Relaxed structures from a DFT study of SiBrI adsorbed on Si-terminated C54-TiSi2(111)

They can include metastable forms and reference structures, such as a clean host or a free molecule. Learned potentials proposed many of the starting structures, and made any amorphous part.

A slab (BrISi49Ti24), relaxed in rev-vdW-DF2 with the first 30 atoms held:
75
Lattice="11.8869 0 0 -3.2621 11.4608 0 0 0 22.5" pbc="T T F"
Si 0.07 2.651 6
Si 6.014 2.651 6
Si 2.945 6.471 6
Si 8.889 6.471 6
Si -0.123 10.292 6
Si 5.82 10.292 6
Si 3.042 1.896 6.934
Si 8.986 1.896 6.934
Si -0.026 5.716 6.934
Si 5.917 5.716 6.934
Si 2.849 9.536 6.934
Si 8.792 9.536 6.934
Ti 5.072 0.384 7.256
Ti 11.016 0.384 7.256
Ti 2.004 4.204 7.256
Ti 7.947 4.204 7.256
Ti -1.065 8.024 7.256
Ti 4.879 8.024 7.256
Ti -0.968 3.448 8.19
Ti 4.975 3.448 8.19
Ti 1.907 7.269 8.19
Ti 7.85 7.269 8.19
Ti -1.162 11.089 8.19
Ti 4.782 11.089 8.19
Si 1.062 1.936 8.512
Si 7.005 1.936 8.512
Si 3.937 5.757 8.512
Si 9.88 5.757 8.512
Si 0.868 9.577 8.512
Si 6.812 9.577 8.512
Si 3.786 8.871 9.439
Si 3.992 1.212 9.456
Si 9.939 1.209 9.457
Si 0.92 5.024 9.456
Si 6.875 5.026 9.456
Si -2.139 8.857 9.455
Si 2.913 3.451 9.728
Si 8.87 3.453 9.734
Si -0.143 7.28 9.734
Si 5.777 7.268 9.725
Si 2.724 11.108 9.733
Si 8.67 11.096 9.731
Si -0.056 2.697 10.545
Si 5.895 2.693 10.543
Si 2.824 6.536 10.524
Si 8.802 6.537 10.524
Si -0.247 10.342 10.541
Si 5.69 10.335 10.539
Ti 1.992 1.185 11.125
Ti 7.935 1.186 11.132
Ti -1.077 5.005 11.143
Ti 4.858 4.995 11.105
Ti 1.797 8.831 11.142
Ti 7.749 8.823 11.125
Ti 10.871 0.447 11.893
Ti 4.923 0.452 11.899
Ti 1.854 4.267 11.9
Ti 7.817 4.259 11.895
Ti -1.211 8.103 11.887
Ti 4.731 8.094 11.938
Si 3.809 2.754 12.25
Si 6.692 6.533 12.237
Si 9.762 2.744 12.264
Si 0.741 6.585 12.262
Si -2.337 10.395 12.277
Si 3.622 10.407 12.251
Si 0.206 2.605 12.909
Si 6.134 2.645 12.906
Si 3.06 6.406 12.868
Si 9.012 6.449 12.893
Si 5.964 10.247 12.911
Si 0 10.26 12.9
Si 5.394 7.408 14.233
Br 4.995 5.557 15.509
I 6.797 8.769 15.84

A slab (BrISi49Ti24), relaxed in rev-vdW-DF2 with the first 30 atoms held:
75
Lattice="11.8869 0 0 -3.2621 11.4608 0 0 0 22.5" pbc="T T F"
Si 0.07 2.651 6
Si 6.014 2.651 6
Si 2.945 6.471 6
Si 8.889 6.471 6
Si -0.123 10.292 6
Si 5.82 10.292 6
Si 3.042 1.896 6.934
Si 8.986 1.896 6.934
Si -0.026 5.716 6.934
Si 5.917 5.716 6.934
Si 2.849 9.536 6.934
Si 8.792 9.536 6.934
Ti 5.072 0.384 7.256
Ti 11.016 0.384 7.256
Ti 2.004 4.204 7.256
Ti 7.947 4.204 7.256
Ti -1.065 8.024 7.256
Ti 4.879 8.024 7.256
Ti -0.968 3.448 8.19
Ti 4.975 3.448 8.19
Ti 1.907 7.269 8.19
Ti 7.85 7.269 8.19
Ti -1.162 11.089 8.19
Ti 4.782 11.089 8.19
Si 1.062 1.936 8.512
Si 7.005 1.936 8.512
Si 3.937 5.757 8.512
Si 9.88 5.757 8.512
Si 0.868 9.577 8.512
Si 6.812 9.577 8.512
Si 0.91 5.051 9.439
Si 4 1.206 9.456
Si 9.932 1.204 9.456
Si 6.873 5.036 9.455
Si 3.802 8.85 9.457
Si -2.146 8.853 9.455
Si 2.902 3.448 9.728
Si 8.869 3.46 9.733
Si -0.151 7.287 9.733
Si 5.795 7.275 9.731
Si 2.734 11.093 9.734
Si 8.663 11.091 9.726
Si -0.051 2.718 10.528
Si 5.926 2.715 10.524
Si 2.818 6.513 10.535
Si 8.764 6.522 10.541
Si -0.243 10.332 10.543
Si 5.694 10.338 10.545
Ti 1.984 1.175 11.104
Ti 7.936 1.185 11.144
Ti -1.079 5.012 11.138
Ti 4.875 5.002 11.128
Ti 1.799 8.825 11.134
Ti 7.742 8.826 11.125
Ti 4.943 0.438 11.894
Ti 10.865 0.445 11.898
Ti 1.854 4.276 11.943
Ti 7.805 4.282 11.888
Ti -1.218 8.095 11.899
Ti 4.737 8.088 11.894
Si 3.813 2.709 12.248
Si -2.328 10.396 12.244
Si 9.764 2.766 12.261
Si 0.734 6.587 12.251
Si 6.676 6.573 12.278
Si 3.625 10.384 12.263
Si 0.199 2.573 12.879
Si 6.138 2.628 12.89
Si 3.074 6.444 12.897
Si 9.014 6.439 12.9
Si 5.956 10.246 12.909
Si -0.006 10.29 12.907
Si 2.545 3.619 14.241
I 2.026 1.608 15.664
Br 3.873 4.803 15.686

A slab (BrISi49Ti24), relaxed in rev-vdW-DF2 with the first 30 atoms held:
75
Lattice="11.8869 0 0 -3.2621 11.4608 0 0 0 22.5" pbc="T T F"
Si 0.07 2.651 6
Si 6.014 2.651 6
Si 2.945 6.471 6
Si 8.889 6.471 6
Si -0.123 10.292 6
Si 5.82 10.292 6
Si 3.042 1.896 6.934
Si 8.986 1.896 6.934
Si -0.026 5.716 6.934
Si 5.917 5.716 6.934
Si 2.849 9.536 6.934
Si 8.792 9.536 6.934
Ti 5.072 0.384 7.256
Ti 11.016 0.384 7.256
Ti 2.004 4.204 7.256
Ti 7.947 4.204 7.256
Ti -1.065 8.024 7.256
Ti 4.879 8.024 7.256
Ti -0.968 3.448 8.19
Ti 4.975 3.448 8.19
Ti 1.907 7.269 8.19
Ti 7.85 7.269 8.19
Ti -1.162 11.089 8.19
Ti 4.782 11.089 8.19
Si 1.062 1.936 8.512
Si 7.005 1.936 8.512
Si 3.937 5.757 8.512
Si 9.88 5.757 8.512
Si 0.868 9.577 8.512
Si 6.812 9.577 8.512
Si 3.977 1.212 9.446
Si -2.119 8.834 9.436
Si 9.935 1.208 9.47
Si 0.93 5.016 9.456
Si 6.865 5.021 9.454
Si 3.802 8.854 9.461
Si 2.921 3.459 9.732
Si 8.869 3.452 9.729
Si -0.14 7.259 9.723
Si 5.787 7.281 9.717
Si 2.704 11.106 9.728
Si 8.677 11.075 9.723
Si -0.07 2.665 10.547
Si 5.849 2.691 10.543
Si 8.782 6.5 10.541
Si -0.238 10.363 10.547
Si 2.811 6.516 10.553
Si 5.726 10.361 10.633
Ti 1.996 1.181 11.123
Ti 7.89 1.207 11.091
Ti -1.067 4.997 11.124
Ti 4.857 5.012 11.125
Ti 1.799 8.832 11.144
Ti 7.793 8.814 11.103
Ti 10.9 0.392 11.899
Ti 1.848 4.251 11.898
Ti 7.833 4.266 11.884
Ti 4.763 8.047 11.921
Ti -1.182 8.051 11.887
Ti 4.907 0.43 11.956
Si 3.818 2.759 12.248
Si 6.736 6.537 12.18
Si 0.775 6.55 12.247
Si -2.222 10.378 12.249
Si 3.793 10.423 12.177
Si 9.742 2.725 12.303
Si 0.208 2.594 12.91
Si 6.154 2.671 12.898
Si 3.093 6.414 12.923
Si 9.055 6.427 12.915
Si 0.089 10.063 12.912
Si 6.375 9.75 13.027
Si 8.752 0.451 13.381
I 1.375 11.283 14.89
Br 8.424 1.041 15.532

A slab (BrISi49Ti24), relaxed in rev-vdW-DF2 with the first 30 atoms held:
75
Lattice="11.8869 0 0 -3.2621 11.4608 0 0 0 22.5" pbc="T T F"
Si 0.07 2.651 6
Si 6.014 2.651 6
Si 2.945 6.471 6
Si 8.889 6.471 6
Si -0.123 10.292 6
Si 5.82 10.292 6
Si 3.042 1.896 6.934
Si 8.986 1.896 6.934
Si -0.026 5.716 6.934
Si 5.917 5.716 6.934
Si 2.849 9.536 6.934
Si 8.792 9.536 6.934
Ti 5.072 0.384 7.256
Ti 11.016 0.384 7.256
Ti 2.004 4.204 7.256
Ti 7.947 4.204 7.256
Ti -1.065 8.024 7.256
Ti 4.879 8.024 7.256
Ti -0.968 3.448 8.19
Ti 4.975 3.448 8.19
Ti 1.907 7.269 8.19
Ti 7.85 7.269 8.19
Ti -1.162 11.089 8.19
Ti 4.782 11.089 8.19
Si 1.062 1.936 8.512
Si 7.005 1.936 8.512
Si 3.937 5.757 8.512
Si 9.88 5.757 8.512
Si 0.868 9.577 8.512
Si 6.812 9.577 8.512
Si 9.96 1.194 9.436
Si 0.91 5.032 9.447
Si 3.994 1.213 9.459
Si 6.866 5.029 9.467
Si -2.139 8.836 9.457
Si 3.797 8.842 9.453
Si 8.87 3.436 9.725
Si 2.898 3.465 9.725
Si -0.148 7.278 9.731
Si 5.8 7.273 9.728
Si 2.719 11.102 9.717
Si 8.677 11.08 9.723
Si -0.045 2.724 10.55
Si 2.782 6.512 10.546
Si 8.744 6.485 10.546
Si 5.713 10.323 10.542
Si 5.922 2.719 10.628
Si -0.258 10.337 10.554
Ti 1.993 1.195 11.147
Ti 7.988 1.177 11.108
Ti -1.075 5.005 11.121
Ti 4.822 5.024 11.081
Ti 1.789 8.834 11.123
Ti 7.75 8.818 11.124
Ti 4.954 0.402 11.92
Ti 10.9 0.41 11.89
Ti 7.825 4.211 11.902
Ti -1.221 8.068 11.898
Ti 4.763 8.088 11.882
Ti 1.847 4.257 11.952
Si 3.991 2.779 12.163
Si 0.755 6.58 12.246
Si -2.292 10.367 12.243
Si 3.668 10.36 12.182
Si 9.866 2.744 12.254
Si 6.666 6.544 12.31
Si 0.291 2.412 12.909
Si 9.024 6.414 12.908
Si 3.095 6.495 12.906
Si 0.027 10.225 12.924
Si 5.986 10.249 12.916
Si 6.555 2.108 13.027
Si 5.671 4.273 13.386
Br 1.428 3.632 14.661
I 5.231 4.898 15.746

A slab (BrISi49Ti24), relaxed in rev-vdW-DF2 with the first 30 atoms held:
75
Lattice="11.8869 0 0 -3.2621 11.4608 0 0 0 22.5" pbc="T T F"
Si 0.07 2.651 6
Si 6.014 2.651 6
Si 2.945 6.471 6
Si 8.889 6.471 6
Si -0.123 10.292 6
Si 5.82 10.292 6
Si 3.042 1.896 6.934
Si 8.986 1.896 6.934
Si -0.026 5.716 6.934
Si 5.917 5.716 6.934
Si 2.849 9.536 6.934
Si 8.792 9.536 6.934
Ti 5.072 0.384 7.256
Ti 11.016 0.384 7.256
Ti 2.004 4.204 7.256
Ti 7.947 4.204 7.256
Ti -1.065 8.024 7.256
Ti 4.879 8.024 7.256
Ti -0.968 3.448 8.19
Ti 4.975 3.448 8.19
Ti 1.907 7.269 8.19
Ti 7.85 7.269 8.19
Ti -1.162 11.089 8.19
Ti 4.782 11.089 8.19
Si 1.062 1.936 8.512
Si 7.005 1.936 8.512
Si 3.937 5.757 8.512
Si 9.88 5.757 8.512
Si 0.868 9.577 8.512
Si 6.812 9.577 8.512
Si 3.79 8.851 9.445
Si 3.995 1.219 9.454
Si 9.939 1.21 9.463
Si 0.919 5.023 9.454
Si 6.873 5.03 9.459
Si -2.139 8.847 9.457
Si 2.916 3.459 9.731
Si 8.866 3.454 9.739
Si -0.149 7.273 9.726
Si 5.799 7.269 9.74
Si 2.715 11.1 9.738
Si 8.67 11.087 9.727
Si -0.054 2.704 10.546
Si 5.9 2.7 10.543
Si 2.824 6.537 10.525
Si 8.768 6.52 10.533
Si 5.678 10.332 10.52
Si -0.247 10.351 10.547
Ti 1.986 1.189 11.119
Ti 7.937 1.18 11.149
Ti -1.079 5.008 11.136
Ti 4.861 5.005 11.126
Ti 1.784 8.821 11.099
Ti 7.739 8.826 11.126
Ti 4.923 0.455 11.903
Ti 10.895 0.464 11.882
Ti 1.856 4.261 11.908
Ti 7.808 4.273 11.902
Ti -1.202 8.094 11.89
Ti 4.72 8.093 11.928
Si 3.809 2.745 12.246
Si 0.77 6.589 12.23
Si 9.76 2.755 12.263
Si 6.664 6.57 12.287
Si -2.313 10.393 12.262
Si 3.579 10.394 12.363
Si 0.208 2.614 12.913
Si 6.138 2.634 12.907
Si 3.111 6.343 12.864
Si 9.008 6.446 12.891
Si 0.037 10.231 12.909
Si 6.032 10.259 12.863
Si 3.906 8.662 14.232
Br 1.99 8.471 15.46
I 5.498 9.525 16.031
